Relaxed structures from a DFT study of interstitial H in amorphous In-Zn oxide (In:Zn = 5:1)

They can include metastable forms and reference structures, such as a clean host or a free molecule. Learned potentials proposed many of the starting structures, and made any amorphous part.

A periodic cell (HIn60O102Zn12, charge +1), relaxed in r2SCAN:
175
Lattice="13.2382 0 0 0 13.2382 0 0 0 13.2382" pbc="T T T"
In 9.284 4.843 0.009
O 7.356 1.641 0.252
In 11.186 1.642 0.29
In 13.142 12.251 0.255
Zn 7.285 8.271 0.354
O 6.027 6.771 0.537
O 2.034 8.299 0.459
O 12.355 8.49 0.516
In 2.317 10.291 0.591
In 5.328 1.854 0.765
In 5.457 11.114 0.767
Zn 8.083 13.01 0.786
O 10.512 6.213 0.949
In 4.014 7.566 0.958
O 10.334 3.364 1.1
O 11.363 11.441 1.089
O 1.335 3.412 1.221
O 5.124 13.051 1.343
In 3.313 4.274 1.413
In 0.67 7.116 1.481
O 9.577 0.708 1.61
O 12.517 0.714 1.631
O 4.202 9.694 1.64
O 7.896 4.64 1.743
O 2.627 6.128 1.701
In 1.47 1.429 1.776
O 0.849 11.01 1.857
O 3.616 2.271 2.002
O 7.277 11.54 2.046
O 10.051 9.357 2.069
In 8.411 2.578 2.212
Zn 9.705 7.417 2.209
In 12.2 9.763 2.234
O 7.797 7.943 2.254
O 13.044 5.566 2.486
In 11.191 4.618 2.568
In 6.577 6.085 2.554
O 6.427 1.959 2.827
In 11.02 12.822 2.757
O 4.877 7.415 3.001
O 4.713 4.723 3.209
In 8.261 9.92 3.152
In 5.959 13.063 3.26
O 12.985 8.18 3.414
O 1.582 0.319 3.469
O 12.514 3.272 3.696
O 10.23 6.202 3.712
O 12.185 11.343 3.744
O 9.718 3.41 3.751
In 4.524 9.384 3.767
In 4.508 2.745 3.873
In 1.114 11.507 3.942
In 0.788 4.649 4.085
O 2.467 9.801 4.091
O 4.843 11.414 4.265
O 10.219 0.542 4.39
O 6.717 9.486 4.529
O 9.527 10.988 4.459
O 4.521 0.801 4.594
In 4.036 6.227 4.57
O 2.305 3.23 4.728
O 1.966 6.427 4.704
Zn 11.724 7.048 4.672
O 6.956 5.924 4.756
In 11.193 2.274 4.89
In 8.929 4.975 4.933
In 1.188 8.447 4.943
O 7.101 13.048 5.066
In 1.418 1.271 5.325
In 11.307 10.35 5.474
Zn 3.651 12.472 5.46
Zn 6.666 7.769 5.556
O 4.543 8.057 5.603
In 9.071 12.632 5.646
O 12.878 5.698 5.656
O 0.173 10.122 5.704
O 12.69 1.068 5.799
O 10.869 8.375 5.777
O 1.801 12.349 5.797
O 5.078 3.124 5.94
O 7.936 3.312 5.904
In 6.248 11.104 5.874
Zn 6.437 4.492 6.239
In 5.844 1.15 6.255
O 3.691 5.521 6.693
O 9.932 5.451 6.676
O 10.939 2.819 6.949
In 3.179 3.451 6.871
In 1.557 6.041 6.901
O 2.787 1.435 6.978
O 7.858 7.95 7.005
O 4.973 12.534 6.958
O 1.595 8.101 7.094
O 8 11.315 7.077
In 11.859 4.721 7.249
O 11.448 11.648 7.201
O 1.114 4.054 7.341
In 0.692 11.307 7.327
O 9.496 0.566 7.368
In 9.871 7.417 7.4
In 3.639 8.787 7.403
O 5.463 9.897 7.524
In 11.696 0.655 7.595
In 8.836 2.622 7.593
O 6.918 1.341 7.995
O 6.561 5.12 8.011
O 11.866 6.771 8.175
In 7.543 9.545 8.254
O 2.64 10.658 8.257
O 0.333 13.135 8.364
In 8.01 12.818 8.644
In 4.707 5.637 8.72
O 9.756 9.162 8.713
In 2.311 0.62 8.792
In 4.668 11.47 8.812
O 4.177 7.609 8.994
In 0.119 7.922 9.007
O 13.141 10.09 8.972
O 3.518 3.915 9.084
In 11.114 10.699 9.129
O 12.259 4.223 9.329
O 1.412 6.207 9.301
O 8.95 3.385 9.526
In 1.236 4.089 9.474
O 9.33 6.497 9.534
O 6.664 11.398 9.55
O 4.206 0.126 9.707
O 11.331 1.139 9.656
Zn 5.802 1.252 9.655
In 7.73 5.177 9.751
O 9.457 11.756 9.775
Zn 11.23 5.876 9.964
O 1.48 2.08 10.058
O 7.268 8.802 10.211
In 1.76 10.487 10.311
O 7.734 0.575 10.533
O 5.947 2.983 10.461
In 10.895 3.105 10.533
O 4.048 10.099 10.504
O 1.693 12.61 10.506
O 5.912 6.055 10.552
In 9.686 8.261 10.646
In 13.184 0.792 10.717
In 5.266 8.163 10.724
O 1.139 8.527 10.759
O 11.71 7.536 10.929
In 4.001 3.362 11.181
In 9.851 13.206 11.166
O 11.06 10.073 11.293
In 7.549 10.653 11.284
H 4.126 10.549 11.401
In 7.703 2.426 11.521
O 2.176 4.496 11.485
In 2.015 6.751 11.451
O 10.795 4.909 11.704
O 9.765 1.927 11.944
O 7.764 4.556 11.902
Zn 12.781 9.177 11.933
In 3.111 13.174 11.943
O 12.544 2.549 12.016
O 3.919 7.28 12.052
O 11.811 13.137 12.078
O 4.201 1.578 12.229
O 0.811 10.72 12.289
Zn 5.993 5.383 12.421
O 8.851 8.734 12.503
O 8.761 11.817 12.581
In 0.489 4.048 12.728
O 0.36 6.102 12.741
Zn 11.683 6.683 12.713
O 6.255 9.744 12.672
O 3.744 11.361 12.691
O 4.777 4.021 13.145
O 1.508 0.359 13.226
In 10.133 10.211 13.225

A periodic cell (HIn60O102Zn12, charge +1), relaxed in HSE06:
175
Lattice="13.2382 0 0 0 13.2382 0 0 0 13.2382" pbc="T T T"
O 1.514 0.327 0.017
In 9.286 4.823 0.004
O 7.339 1.646 0.234
In 13.135 12.247 0.236
In 11.186 1.661 0.28
Zn 7.262 8.288 0.366
O 6.009 6.771 0.539
O 2.039 8.304 0.522
O 12.391 8.458 0.543
In 2.302 10.286 0.6
In 5.321 1.84 0.749
In 5.424 11.121 0.807
Zn 8.082 13.018 0.782
O 10.488 6.199 0.949
In 4.006 7.563 0.956
O 10.335 3.368 1.11
O 11.368 11.441 1.076
O 1.373 3.378 1.2
In 3.332 4.258 1.429
O 5.145 13.055 1.359
In 0.685 7.09 1.488
O 9.579 0.719 1.602
O 12.509 0.722 1.605
O 7.877 4.641 1.722
O 2.646 6.105 1.672
O 4.191 9.691 1.66
In 1.487 1.411 1.777
O 0.839 11.014 1.853
O 3.645 2.268 2.018
O 10.039 9.373 2.038
O 7.28 11.546 2.057
In 8.407 2.593 2.211
Zn 9.706 7.423 2.207
In 12.197 9.753 2.219
O 7.798 7.95 2.251
O 13.058 5.547 2.49
In 11.185 4.625 2.577
In 6.582 6.096 2.553
In 11.045 12.843 2.734
O 6.448 1.948 2.825
O 4.876 7.41 3.005
In 8.262 9.934 3.149
O 4.711 4.716 3.233
In 5.973 13.062 3.269
O 12.974 8.186 3.429
O 1.545 0.325 3.474
O 12.47 3.304 3.731
O 10.239 6.206 3.712
O 12.174 11.334 3.724
O 9.694 3.419 3.752
In 4.517 9.38 3.773
In 4.553 2.736 3.871
In 1.101 11.502 3.933
In 0.764 4.642 4.116
O 2.464 9.808 4.099
O 4.86 11.403 4.266
O 10.25 0.522 4.385
O 6.723 9.489 4.526
O 9.515 10.966 4.487
O 4.537 0.796 4.588
In 4.029 6.233 4.562
O 2.275 3.222 4.736
O 6.98 5.929 4.746
O 1.966 6.431 4.698
Zn 11.709 7.059 4.705
In 11.165 2.278 4.905
In 8.941 4.988 4.946
In 1.188 8.452 4.93
O 7.103 13.041 5.071
In 1.405 1.264 5.333
Zn 3.654 12.461 5.445
Zn 6.692 7.773 5.549
In 11.318 10.362 5.466
O 4.532 8.063 5.6
In 9.069 12.632 5.63
O 12.89 5.708 5.689
O 0.181 10.126 5.696
O 12.685 1.115 5.828
O 10.886 8.404 5.813
O 1.799 12.344 5.774
O 5.09 3.093 5.944
O 7.97 3.351 5.936
In 6.253 11.094 5.877
In 5.832 1.115 6.267
Zn 6.443 4.477 6.255
O 3.707 5.497 6.667
O 9.955 5.53 6.652
O 10.918 2.868 6.932
In 3.183 3.434 6.852
In 1.588 6.031 6.878
O 2.77 1.43 6.981
O 7.865 7.985 7.016
O 4.968 12.511 6.953
O 1.603 8.083 7.083
O 7.988 11.318 7.085
O 11.464 11.639 7.19
O 9.515 0.57 7.336
O 1.153 4.067 7.341
In 11.832 4.759 7.26
In 0.713 11.298 7.315
In 9.868 7.463 7.42
In 3.646 8.785 7.398
O 5.458 9.901 7.536
In 11.707 0.632 7.595
In 8.847 2.607 7.6
O 6.931 1.309 7.978
O 6.565 5.13 8.023
O 11.857 6.817 8.212
In 7.524 9.552 8.278
O 2.643 10.637 8.259
O 0.352 13.11 8.343
In 8.044 12.809 8.64
In 4.708 5.606 8.711
In 2.305 0.616 8.794
O 9.727 9.186 8.76
In 4.683 11.462 8.82
O 4.163 7.572 8.958
In 0.172 7.93 8.953
O 13.148 10.084 8.956
O 3.529 3.899 9.076
In 11.133 10.692 9.114
O 12.259 4.25 9.317
O 1.414 6.202 9.304
O 8.955 3.409 9.509
In 1.241 4.086 9.451
Zn 5.823 1.222 9.648
O 11.37 1.187 9.629
O 9.318 6.528 9.562
O 6.693 11.406 9.576
O 4.201 0.109 9.686
O 9.562 11.843 9.719
In 7.735 5.198 9.754
O 1.46 2.079 10.031
Zn 11.235 5.899 9.982
O 7.163 8.8 10.209
In 1.746 10.489 10.312
O 7.769 0.6 10.504
O 5.934 2.938 10.484
In 10.899 3.12 10.517
O 4.03 10.104 10.508
O 1.68 12.614 10.514
O 5.886 6.023 10.553
In 13.175 0.814 10.71
In 5.213 8.118 10.69
In 9.723 8.275 10.671
O 1.132 8.519 10.738
O 11.687 7.529 10.998
In 4.001 3.342 11.179
In 9.848 13.218 11.17
O 11.062 10.075 11.302
In 7.494 10.6 11.324
In 1.996 6.732 11.422
H 4.115 10.534 11.405
In 7.707 2.427 11.513
O 2.179 4.477 11.453
O 10.779 4.893 11.7
O 9.775 1.935 11.931
O 7.771 4.55 11.893
Zn 12.776 9.151 11.944
O 12.55 2.562 12.019
O 3.874 7.299 12.042
In 3.09 13.153 11.954
O 11.815 13.153 12.063
O 4.154 1.565 12.239
O 0.809 10.708 12.288
Zn 5.999 5.363 12.434
O 8.795 8.823 12.454
O 8.739 11.827 12.546
In 0.535 4.022 12.72
O 0.384 6.07 12.744
Zn 11.7 6.643 12.745
O 6.229 9.77 12.735
O 3.726 11.358 12.715
O 4.766 4.001 13.14
In 10.112 10.255 13.208

A periodic cell (HIn60O102Zn12, charge -1), relaxed in r2SCAN:
175
Lattice="13.2382 0 0 0 13.2382 0 0 0 13.2382" pbc="T T T"
In 9.277 4.859 0.017
O 7.291 1.59 0.237
In 11.149 1.631 0.282
Zn 7.307 8.157 0.349
In 13.081 12.246 0.268
O 2.014 8.291 0.471
O 12.341 8.504 0.5
O 5.987 6.683 0.585
In 5.337 11.12 0.579
In 2.231 10.271 0.746
Zn 8.022 12.95 0.723
In 5.269 1.79 0.789
In 4.014 7.576 0.949
O 10.561 6.163 0.984
O 10.308 3.347 1.097
O 11.283 11.409 1.059
O 1.29 3.43 1.214
In 3.286 4.279 1.399
O 4.911 13.007 1.393
In 0.644 7.11 1.476
O 9.505 0.677 1.568
O 4.179 9.712 1.638
O 12.44 0.694 1.651
O 2.612 6.13 1.695
In 1.367 1.454 1.806
O 7.897 4.625 1.77
O 0.76 11.054 1.914
O 3.56 2.288 2.012
O 7.192 11.529 1.977
O 10.015 9.326 2.075
In 8.388 2.551 2.209
Zn 9.681 7.388 2.184
In 12.147 9.761 2.226
O 7.778 7.894 2.283
O 13.037 5.584 2.525
In 11.19 4.609 2.563
In 6.543 6.061 2.579
In 10.908 12.762 2.737
O 6.389 1.932 2.803
O 4.845 7.427 3.01
In 8.208 9.924 3.098
O 4.699 4.727 3.226
In 5.904 13.011 3.225
O 12.967 8.202 3.423
O 1.526 0.34 3.495
O 12.532 3.266 3.682
O 9.715 3.412 3.744
O 10.225 6.197 3.715
O 12.146 11.346 3.737
In 4.509 9.4 3.76
In 4.463 2.747 3.876
O 2.43 9.809 4.021
In 1.06 11.525 3.995
In 0.779 4.666 4.122
O 10.208 0.582 4.348
O 9.522 11.051 4.318
O 4.821 11.41 4.298
O 6.709 9.496 4.509
O 4.512 0.807 4.594
In 4.034 6.243 4.593
O 1.963 6.433 4.722
Zn 11.71 7.069 4.662
O 2.296 3.238 4.751
O 6.925 5.948 4.783
In 11.2 2.285 4.888
In 8.909 4.99 4.911
In 1.19 8.465 4.945
O 7.123 13.06 5.003
In 1.414 1.274 5.361
In 11.287 10.362 5.442
Zn 3.662 12.492 5.496
Zn 6.633 7.812 5.591
O 4.525 8.079 5.615
In 9.118 12.637 5.623
O 12.865 5.731 5.664
O 10.819 8.397 5.746
O 0.173 10.157 5.701
O 12.686 1.107 5.832
O 1.815 12.349 5.827
O 5.065 3.131 5.938
O 7.897 3.337 5.862
In 6.281 11.127 5.857
In 5.905 1.173 6.2
Zn 6.407 4.521 6.245
O 3.709 5.53 6.713
O 9.869 5.482 6.68
O 10.937 2.906 6.91
In 3.183 3.463 6.902
In 1.575 6.085 6.941
O 5.018 12.574 6.942
O 2.747 1.457 7.016
O 7.812 7.99 7.048
O 8.053 11.354 7.012
O 1.631 8.139 7.074
O 11.26 11.718 7.065
O 9.498 0.687 7.284
In 11.826 4.787 7.258
O 1.129 4.098 7.351
In 9.832 7.451 7.399
In 0.797 11.213 7.4
In 3.673 8.809 7.469
O 5.502 9.913 7.469
In 11.689 0.626 7.601
In 8.847 2.718 7.555
O 6.93 1.412 7.966
O 6.569 5.077 8.044
O 11.83 6.8 8.164
In 7.558 9.627 8.29
O 2.672 10.649 8.299
O 0.318 13.053 8.365
In 8.075 12.911 8.573
O 9.721 9.195 8.681
In 2.296 0.569 8.813
In 4.74 5.652 8.768
O 12.999 10.014 8.831
In 4.71 11.489 8.789
O 4.203 7.599 9.03
In 11.091 10.716 9.023
O 3.509 3.951 9.108
In 0.067 7.957 9.072
O 12.247 4.278 9.341
O 1.37 6.243 9.318
O 6.758 11.465 9.385
O 8.963 3.423 9.507
In 1.204 4.101 9.48
O 9.307 6.555 9.545
O 11.413 1.228 9.622
Zn 5.797 1.272 9.604
O 9.644 11.993 9.59
O 4.216 0.156 9.662
In 7.752 5.198 9.781
O 1.474 2.075 10.047
Zn 11.193 5.931 9.978
O 7.362 8.979 10.308
O 4.314 10.123 10.383
O 7.729 0.578 10.506
O 5.914 2.979 10.476
In 10.89 3.118 10.526
O 1.717 12.578 10.537
O 5.974 6.132 10.579
In 13.187 0.782 10.734
In 9.574 8.353 10.655
In 2.229 10.458 10.662
In 5.281 8.256 10.802
O 1.207 8.613 10.753
O 11.733 7.598 10.895
In 3.953 3.34 11.181
In 9.816 13.157 11.213
O 10.943 10.083 11.271
In 7.1 10.901 11.348
In 7.668 2.403 11.533
O 2.127 4.497 11.48
In 1.987 6.779 11.452
O 10.765 4.933 11.696
O 9.742 1.913 11.923
O 7.75 4.526 11.922
Zn 12.736 9.261 11.874
O 12.514 2.56 12.025
In 3.055 13.18 12.033
O 3.899 7.244 12.054
O 11.784 13.151 12.077
O 4.152 1.573 12.246
H 6.094 12.165 12.298
Zn 5.958 5.368 12.409
O 0.751 10.713 12.352
O 8.743 11.733 12.528
In 0.439 4.074 12.724
O 0.323 6.126 12.734
Zn 11.636 6.773 12.704
O 9.03 8.352 12.678
O 6.176 9.48 12.706
O 3.474 11.283 12.67
O 4.734 4.007 13.125
O 1.403 0.422 13.227
In 10.042 10.124 13.208

A periodic cell (HIn60O102Zn12, charge -1), relaxed in HSE06:
175
Lattice="13.2382 0 0 0 13.2382 0 0 0 13.2382" pbc="T T T"
O 1.401 0.409 0.012
In 9.278 4.84 0.009
O 7.282 1.587 0.219
In 11.147 1.651 0.27
In 13.075 12.247 0.259
Zn 7.29 8.164 0.356
O 12.35 8.485 0.515
O 5.969 6.682 0.589
O 2.01 8.31 0.562
In 5.334 11.116 0.601
Zn 8.018 12.95 0.734
In 5.271 1.769 0.779
In 2.234 10.28 0.766
In 4.003 7.575 0.95
O 10.544 6.152 0.97
O 11.287 11.404 1.048
O 10.306 3.35 1.101
O 1.324 3.398 1.199
In 3.311 4.257 1.407
O 4.946 13.001 1.404
In 0.651 7.084 1.482
O 9.509 0.686 1.562
O 12.431 0.704 1.627
O 2.625 6.098 1.624
O 4.186 9.711 1.648
O 7.877 4.626 1.745
In 1.373 1.442 1.811
O 0.757 11.064 1.914
O 3.589 2.281 2.022
O 7.207 11.526 1.989
O 10.014 9.335 2.07
In 8.381 2.566 2.207
Zn 9.68 7.388 2.175
In 12.15 9.755 2.218
O 7.778 7.899 2.284
O 13.05 5.558 2.519
In 11.182 4.612 2.568
In 6.544 6.071 2.577
In 10.934 12.785 2.715
O 6.406 1.921 2.793
O 4.833 7.419 3.009
In 8.218 9.929 3.106
O 4.691 4.719 3.247
In 5.92 13.011 3.235
O 12.964 8.203 3.425
O 1.483 0.352 3.506
O 12.488 3.297 3.716
O 9.688 3.413 3.738
O 10.232 6.192 3.706
O 12.135 11.341 3.717
In 4.513 9.396 3.759
In 4.478 2.739 3.883
O 2.438 9.819 4.016
In 1.05 11.522 3.991
In 0.757 4.661 4.151
O 4.843 11.4 4.294
O 10.246 0.559 4.351
O 9.509 11.031 4.353
O 6.718 9.503 4.505
O 4.528 0.803 4.587
In 4.027 6.246 4.592
O 1.963 6.424 4.699
Zn 11.694 7.077 4.682
O 2.27 3.226 4.757
O 6.941 5.945 4.769
In 11.175 2.289 4.906
In 8.915 4.992 4.917
In 1.204 8.467 4.917
O 7.124 13.059 5.01
In 1.398 1.264 5.38
In 11.295 10.372 5.431
Zn 3.666 12.478 5.474
Zn 6.65 7.811 5.578
O 4.539 8.077 5.604
In 9.114 12.64 5.612
O 12.876 5.749 5.69
O 0.181 10.159 5.677
O 10.826 8.424 5.76
O 1.819 12.34 5.806
O 12.679 1.166 5.883
O 5.065 3.104 5.947
O 7.915 3.367 5.891
In 6.289 11.121 5.858
In 5.89 1.144 6.214
Zn 6.406 4.507 6.262
O 9.874 5.565 6.644
O 3.715 5.522 6.699
O 10.891 2.985 6.871
In 3.179 3.463 6.893
In 1.586 6.102 6.929
O 5.013 12.553 6.931
O 2.723 1.467 7.025
O 7.814 8.027 7.048
O 1.682 8.139 7.011
O 8.047 11.366 7.022
O 11.259 11.695 7.061
O 9.527 0.687 7.264
In 11.788 4.831 7.257
O 1.167 4.132 7.359
In 9.821 7.499 7.398
In 0.828 11.162 7.387
In 3.689 8.8 7.455
O 5.501 9.92 7.473
In 11.712 0.562 7.612
In 8.857 2.698 7.555
O 6.948 1.373 7.952
O 6.559 5.09 8.058
O 11.791 6.823 8.182
In 7.536 9.633 8.302
O 2.683 10.623 8.297
O 0.352 12.99 8.328
In 8.115 12.9 8.576
O 9.692 9.217 8.717
In 2.281 0.56 8.811
In 4.735 5.647 8.772
O 12.985 9.971 8.8
In 4.714 11.482 8.788
O 4.219 7.594 9.012
In 11.098 10.7 9.017
O 3.52 3.958 9.114
In 0.01 7.936 9.145
O 12.242 4.304 9.324
O 1.351 6.262 9.332
O 6.773 11.474 9.396
O 8.97 3.438 9.486
In 1.198 4.109 9.465
O 4.208 0.144 9.623
Zn 5.809 1.244 9.59
O 11.504 1.289 9.578
O 9.27 6.574 9.568
O 9.765 12.094 9.552
In 7.74 5.198 9.785
O 1.467 2.078 10.026
Zn 11.144 5.929 9.982
O 7.318 8.984 10.311
O 4.303 10.132 10.39
O 7.761 0.573 10.496
O 5.91 2.933 10.49
In 10.898 3.12 10.503
O 5.954 6.118 10.592
O 1.711 12.584 10.55
In 9.557 8.358 10.668
In 2.225 10.457 10.667
In 13.191 0.819 10.754
In 5.258 8.249 10.79
O 1.198 8.618 10.777
O 11.72 7.591 10.902
In 3.956 3.321 11.174
O 10.936 10.076 11.282
In 9.802 13.135 11.252
In 1.981 6.766 11.435
In 7.055 10.891 11.36
In 7.674 2.389 11.525
O 2.127 4.487 11.453
O 10.744 4.915 11.683
O 9.758 1.906 11.899
O 7.757 4.507 11.912
Zn 12.736 9.266 11.909
O 12.522 2.583 12.035
O 3.859 7.299 12.05
In 3.033 13.17 12.05
O 11.789 13.169 12.07
O 4.121 1.56 12.253
H 6.091 12.172 12.308
Zn 5.971 5.348 12.426
O 0.762 10.72 12.365
O 8.729 11.721 12.518
In 0.483 4.064 12.728
O 0.338 6.11 12.731
Zn 11.649 6.751 12.708
O 9.01 8.381 12.672
O 6.163 9.493 12.725
O 3.473 11.295 12.704
O 4.724 3.989 13.11
In 10.031 10.13 13.21

A periodic cell (HIn60O102Zn12, charge +1), relaxed in r2SCAN:
175
Lattice="13.2382 0 0 0 13.2382 0 0 0 13.2382" pbc="T T T"
In 9.26 4.852 0.002
In 10.052 10.185 0.018
O 7.458 1.999 0.171
In 13.118 12.211 0.25
In 11.155 1.649 0.294
Zn 7.314 8.257 0.315
O 5.999 6.791 0.496
O 12.263 8.568 0.53
In 5.417 1.91 0.634
O 2.857 5.971 0.555
Zn 7.945 13.224 0.606
In 2.334 10.306 0.81
In 5.562 11.064 0.811
O 2.01 8.301 0.873
O 10.542 6.186 0.97
In 4.073 7.595 1.048
O 5.948 13.117 1.013
O 10.33 3.383 1.096
O 11.3 11.446 1.077
O 1.38 3.397 1.263
In 3.373 4.185 1.312
In 0.403 7.213 1.523
O 9.5 0.714 1.556
O 12.486 0.709 1.628
In 1.456 1.381 1.708
O 7.896 4.699 1.738
O 4.317 9.638 1.68
O 3.676 2.147 1.887
O 0.755 11.054 1.896
O 10.009 9.345 2.121
In 8.409 2.624 2.189
Zn 9.687 7.401 2.182
O 7.774 7.907 2.259
In 12.103 9.828 2.291
O 7.193 11.315 2.264
O 13.12 5.5 2.44
In 6.58 6.111 2.544
In 11.193 4.631 2.575
In 10.946 12.844 2.719
O 6.446 1.972 2.801
O 4.821 7.329 3.023
O 4.539 4.683 3.114
In 6.115 13.043 3.213
In 8.251 9.828 3.269
O 1.588 0.317 3.43
O 12.899 8.194 3.415
O 12.478 3.298 3.723
O 9.699 3.428 3.748
O 10.225 6.209 3.713
In 4.487 2.686 3.8
In 4.566 9.361 3.802
O 12.113 11.404 3.771
O 2.475 9.821 3.964
In 1.053 11.525 3.966
In 0.795 4.612 4.107
O 4.887 11.408 4.218
O 10.149 0.584 4.339
O 4.574 0.75 4.498
O 1.991 6.393 4.518
O 9.517 10.963 4.53
In 4.059 6.157 4.635
O 6.704 9.414 4.634
O 2.298 3.169 4.696
Zn 11.686 7.058 4.719
O 6.879 5.887 4.759
In 1.232 8.441 4.835
In 11.167 2.271 4.9
In 8.902 4.987 4.928
O 7.117 13.068 5.089
In 1.404 1.232 5.322
Zn 3.664 12.447 5.372
In 11.305 10.359 5.52
O 12.895 5.738 5.638
O 4.553 8.019 5.597
O 0.182 10.126 5.636
In 9.083 12.655 5.64
Zn 6.627 7.718 5.659
O 12.662 1.035 5.768
O 10.827 8.391 5.783
O 1.825 12.333 5.769
O 5.049 3.106 5.882
O 7.938 3.341 5.931
In 6.25 11.117 5.879
In 5.801 1.131 6.244
Zn 6.405 4.445 6.287
O 9.946 5.454 6.649
O 3.646 5.498 6.677
In 3.134 3.438 6.829
In 1.51 6.083 6.895
O 1.69 8.136 6.886
O 4.943 12.518 6.931
O 2.804 1.421 6.955
O 10.962 2.828 6.957
O 7.856 7.911 7.07
O 8.026 11.348 7.064
In 11.883 4.727 7.233
O 1.071 4.029 7.282
In 0.727 11.218 7.33
O 11.517 11.607 7.268
O 9.555 0.575 7.373
In 9.882 7.411 7.411
In 3.64 8.821 7.359
O 5.502 9.888 7.525
In 11.771 0.633 7.627
In 8.869 2.63 7.589
O 6.929 1.353 7.963
O 6.474 5.168 8.027
O 11.84 6.751 8.181
In 7.623 9.598 8.213
O 2.633 10.628 8.203
O 0.408 13.079 8.27
In 8.044 12.86 8.621
In 4.614 5.672 8.746
O 9.809 9.18 8.699
In 2.302 0.599 8.776
In 4.632 11.451 8.826
O 4.181 7.654 8.951
O 3.482 3.925 9.07
O 1.401 6.217 9.065
O 13.206 9.983 9.061
In 0.048 7.818 9.242
In 11.177 10.684 9.185
O 12.255 4.243 9.331
In 1.216 4.125 9.436
O 8.942 3.413 9.525
O 9.271 6.54 9.52
O 6.655 11.475 9.471
Zn 5.796 1.25 9.623
O 4.201 0.144 9.675
O 11.46 1.133 9.688
In 7.665 5.246 9.727
O 9.471 11.762 9.771
Zn 11.124 5.864 9.931
O 1.526 2.101 10.054
O 7.401 8.947 10.218
In 1.885 10.389 10.344
O 5.931 3.003 10.395
O 7.741 0.573 10.542
In 10.945 3.099 10.525
In 5.359 8.369 10.538
O 4.058 10.177 10.488
O 1.699 12.551 10.485
O 5.812 6.198 10.593
In 9.625 8.31 10.642
In 0.061 0.845 10.903
O 11.691 7.554 10.875
O 1.207 8.391 10.95
In 3.946 3.289 11.116
In 9.912 13.209 11.148
In 7.496 10.883 11.229
O 11.054 10.092 11.335
In 7.758 2.516 11.378
O 2.096 4.552 11.433
O 10.745 4.929 11.677
O 7.768 4.66 11.831
O 9.799 1.933 11.893
In 2.056 6.706 11.908
H 3.528 8.864 11.889
In 3.118 13.076 11.919
Zn 12.795 9.23 11.98
O 12.546 2.604 12.068
O 3.87 7.965 12.064
O 11.813 13.146 12.107
O 4.167 1.525 12.188
Zn 6.006 5.375 12.406
O 0.912 10.675 12.358
Zn 11.561 6.695 12.64
O 9.01 8.486 12.622
O 6.396 9.795 12.647
O 8.752 11.862 12.597
In 0.484 4.089 12.812
O 0.205 6.123 12.828
O 1.37 0.453 13.045
O 4.846 3.939 13.028
O 3.689 11.608 13.206
